Relaxed surfaces of LaTlPb4Se6 (I41/amd)

Miller indices refer to the conventional cell with roughly a = 6.2 Å, c = 37.3 Å. A slab's termination, or an adsorbate's site, needn't be the most stable one. Unless it was free, the lattice is the bulk crystal's, which may come from another functional.

A (100) slab (8 La, 32 Pb, 48 Se and 8 Tl atoms), relaxed in r2SCAN+rVV10:
96
Lattice="6.168 0 0 0 37.3813 0 0 0 24.892" pbc="T T F"
Tl 0 18.725 7.317
Tl 3.084 28.001 7.317
Se 0 15.442 7.844
Pb 3.084 15.731 7.821
Se 3.084 18.57 7.767
Pb 3.084 21.839 7.77
Se 0 21.981 7.771
Se 3.084 24.745 7.771
Pb 0 24.888 7.77
Se 0 28.157 7.767
Pb 0 30.996 7.821
Se 3.084 31.285 7.844
Se 3.084 0.112 7.87
Se 0 9.234 7.87
Se 3.084 12.275 8.01
Pb 0 12.549 8.016
Pb 3.084 34.177 8.016
Se 0 34.452 8.01
Se 0 2.968 8.066
Pb 3.084 3.025 8.083
Pb 0 6.32 8.083
Se 3.084 6.377 8.066
La 0 0.018 8.227
La 3.084 9.327 8.227
Se 0 18.781 10.521
Se 3.084 27.946 10.521
La 3.084 18.676 10.635
Pb 0 21.727 10.599
Se 3.084 21.694 10.637
Se 0 25.033 10.637
Pb 3.084 25 10.599
La 0 28.05 10.635
Pb 0 15.582 10.693
Se 3.084 15.662 10.681
Se 0 31.065 10.681
Pb 3.084 31.144 10.693
Se 0 12.618 10.848
Se 3.084 34.109 10.848
Se 3.084 3.241 10.91
Se 0 6.104 10.91
Pb 3.084 12.457 10.869
Pb 0 34.27 10.869
Pb 0 3.173 10.972
Pb 3.084 6.172 10.972
Tl 0 9.368 11.124
Se 3.084 9.455 11.097
Se 0 37.272 11.097
Tl 3.084 37.358 11.124
Se 3.084 18.581 13.795
Tl 0 18.667 13.768
Se 0 28.146 13.795
Tl 3.084 28.059 13.768
Pb 3.084 21.864 13.92
Pb 0 24.863 13.92
Se 0 15.418 14.044
Pb 3.084 15.579 14.023
Se 0 21.932 13.982
Se 3.084 24.795 13.982
Pb 0 31.147 14.023
Se 3.084 31.308 14.044
Se 3.084 12.374 14.211
Pb 0 12.454 14.199
Pb 3.084 34.273 14.199
Se 0 34.352 14.211
Se 0 3.003 14.255
Pb 3.084 3.036 14.293
Pb 0 6.309 14.293
Se 3.084 6.342 14.255
La 3.084 9.36 14.257
La 0 37.367 14.257
Se 3.084 0.09 14.371
Se 0 9.255 14.371
La 3.084 18.709 16.665
La 0 28.018 16.665
Pb 0 21.716 16.809
Se 3.084 21.659 16.826
Pb 3.084 25.011 16.809
Se 0 25.068 16.826
Pb 0 15.486 16.876
Se 3.084 15.761 16.882
Se 0 30.965 16.882
Pb 3.084 31.24 16.876
Se 0 12.594 17.048
Se 0 18.802 17.022
Se 3.084 27.924 17.022
Se 3.084 34.132 17.048
Pb 0 3.148 17.122
Se 3.084 3.29 17.121
Se 0 6.055 17.121
Pb 3.084 6.197 17.122
Se 3.084 9.466 17.125
Pb 3.084 12.305 17.071
Pb 0 34.422 17.071
Se 0 37.26 17.125
Tl 3.084 0.035 17.575
Tl 0 9.311 17.575

A (101) slab (4 La, 16 Pb, 24 Se and 4 Tl atoms), relaxed in r2SCAN+rVV10 with the first 20 atoms held:
48
Lattice="6.168 0 0 -3.084 18.9434 0 0 0 27.284" pbc="T T F"
Tl 0 8.719 11.36
Se 3.084 8.831 11.378
Pb 3.084 11.731 11.857
Se 0 11.948 11.893
Pb 0 14.808 12.365
Se 3.084 14.978 12.393
La 3.084 17.939 12.881
Se 0 18.052 12.9
Se 0 1.958 13.37
Pb 3.084 2.008 13.378
Pb 0 5.204 13.906
Se 3.084 5.255 13.914
Se 0 8.104 14.384
La 3.084 8.216 14.403
Se 3.084 11.178 14.891
Pb 0 11.348 14.919
Se 0 14.208 15.391
Pb 3.084 14.425 15.427
Se 3.084 17.325 15.906
Tl 0 17.437 15.924
Pb 0 6.348 7.916
Se 3.084 6.368 7.905
Se 0 9.173 8.08
La 3.084 9.215 8.518
Se 3.084 12.175 8.963
Pb 0 12.437 9.06
Se 0 15.247 9.461
Pb 3.084 15.495 9.559
Tl 0 18.521 9.609
Se 3.084 18.332 10.02
Pb 0 2.467 10.527
Se 3.084 2.656 10.556
Se 0 5.509 10.633
Pb 3.084 5.537 10.682
Pb 0 1.675 16.602
Se 3.084 1.703 16.651
Se 0 4.556 16.728
Pb 3.084 4.745 16.757
Se 3.084 7.824 17.264
Tl 0 7.635 17.675
Pb 3.084 10.661 17.725
Se 0 10.908 17.823
Pb 0 13.718 18.224
Se 3.084 13.98 18.321
La 3.084 16.941 18.766
Se 0 16.983 19.204
Se 0 0.844 19.379
Pb 3.084 0.864 19.368

A (103) slab (4 La, 16 Pb, 24 Se and 4 Tl atoms), relaxed in r2SCAN+rVV10:
48
Lattice="6.168 0 0 -3.084 20.8552 0 0 0 25.4148" pbc="T T F"
Tl 0 16.776 7.664
Se 0 9.947 7.928
Se 3.084 2.863 8.026
Pb 3.084 10.079 7.972
Se 3.084 16.68 8.037
Pb 0 2.833 8.069
Se 0 5.543 8.965
Pb 3.084 19.26 9.208
Se 0 19.513 9.348
La 3.084 5.406 9.358
Pb 0 12.409 9.429
Se 3.084 12.492 9.502
Se 3.084 8.342 10.194
Pb 0 8.493 10.385
Pb 3.084 1.292 10.476
Se 0 1.45 10.489
La 3.084 15.432 10.564
Se 0 15.486 10.554
Se 0 11.029 11.901
Pb 0 18.134 11.881
Se 3.084 18.123 11.851
Tl 0 4.221 11.993
Se 3.084 4.494 12.089
Pb 3.084 11.175 12.104
Pb 3.084 7.11 13.311
Se 3.084 13.792 13.325
Tl 0 14.064 13.421
Pb 0 0.151 13.533
Se 0 7.256 13.514
Se 3.084 0.162 13.564
Se 0 2.8 14.861
La 3.084 2.853 14.851
Se 0 16.835 14.926
Pb 3.084 16.993 14.939
Pb 0 9.792 15.03
Se 3.084 9.943 15.221
Se 3.084 5.793 15.913
Pb 0 5.877 15.986
La 3.084 12.88 16.057
Se 3.084 19.627 16.067
Pb 0 19.88 16.206
Se 0 12.742 16.45
Pb 0 15.453 17.345
Se 3.084 1.605 17.378
Pb 3.084 8.206 17.443
Se 3.084 15.422 17.388
Se 0 8.339 17.486
Tl 0 1.509 17.751

A (102) slab (8 La, 32 Pb, 48 Se and 8 Tl atoms), relaxed in r2SCAN+rVV10:
96
Lattice="6.168 0 0 0 39.3641 0 0 0 26.4773" pbc="T T F"
Se 0 4.824 7.858
Pb 3.084 5.213 7.947
Se 0 14.587 7.941
Pb 3.084 14.903 8.021
Pb 3.084 34.677 8.044
Se 0 24.776 8.131
Pb 3.084 24.75 8.111
Se 0 34.623 8.061
Tl 0 7.996 8.322
Tl 0 17.688 8.326
Se 3.084 27.527 8.744
Se 3.084 37.454 8.749
Se 3.084 17.575 8.833
Se 3.084 7.878 8.855
La 0 27.484 9.161
La 0 37.314 9.179
Pb 3.084 10.794 9.849
Pb 3.084 20.628 9.797
Se 0 0.831 9.948
Pb 3.084 1.025 9.933
Se 0 20.816 9.887
Se 0 30.41 9.857
Pb 3.084 30.557 9.895
Se 0 10.932 9.983
Pb 0 4.121 10.48
Se 3.084 4.102 10.597
Pb 0 13.826 10.568
Se 3.084 23.511 10.633
Se 3.084 33.48 10.56
Se 3.084 13.866 10.708
Pb 0 23.534 10.747
Pb 0 33.47 10.678
Se 0 6.955 11.483
Se 0 16.96 11.536
La 3.084 6.967 11.6
La 3.084 16.783 11.598
Tl 3.084 26.515 11.934
Se 0 26.767 11.94
Se 0 36.298 11.858
Tl 3.084 36.45 11.991
Se 3.084 9.833 12.514
Pb 0 19.713 12.506
Se 3.084 19.679 12.47
Se 3.084 0.276 12.613
Pb 0 9.937 12.599
Se 3.084 29.802 12.564
Pb 0 0.079 12.744
Pb 0 29.602 12.684
Pb 3.084 2.996 13.733
Pb 3.084 12.838 13.794
Se 0 2.8 13.865
Se 0 12.638 13.913
Pb 3.084 32.503 13.878
Pb 3.084 22.727 13.971
Se 0 22.761 14.007
Se 0 32.607 13.963
Tl 0 5.99 14.486
Se 3.084 15.673 14.537
Tl 0 15.925 14.543
Se 3.084 6.142 14.619
Se 3.084 25.48 14.941
La 0 25.657 14.879
La 0 35.473 14.878
Se 3.084 35.485 14.994
Pb 3.084 18.906 15.731
Pb 3.084 8.97 15.799
Se 0 18.929 15.844
Se 0 28.574 15.77
Se 0 8.959 15.918
Pb 3.084 28.614 15.91
Se 0 38.338 15.881
Pb 3.084 38.319 15.997
Pb 0 2.051 16.544
Se 3.084 2.245 16.529
Se 3.084 31.508 16.494
Pb 0 11.883 16.583
Se 3.084 12.03 16.62
Se 3.084 21.624 16.591
Pb 0 31.646 16.629
Pb 0 21.812 16.68
La 3.084 5.126 17.298
La 3.084 14.956 17.316
Se 0 24.865 17.644
Se 0 34.561 17.622
Se 0 4.986 17.729
Se 0 14.913 17.733
Tl 3.084 24.752 18.152
Tl 3.084 34.443 18.155
Se 3.084 17.664 18.346
Pb 0 7.762 18.433
Se 3.084 7.817 18.417
Pb 0 17.69 18.366
Pb 0 27.537 18.456
Se 3.084 27.852 18.536
Pb 0 37.227 18.53
Se 3.084 37.615 18.619
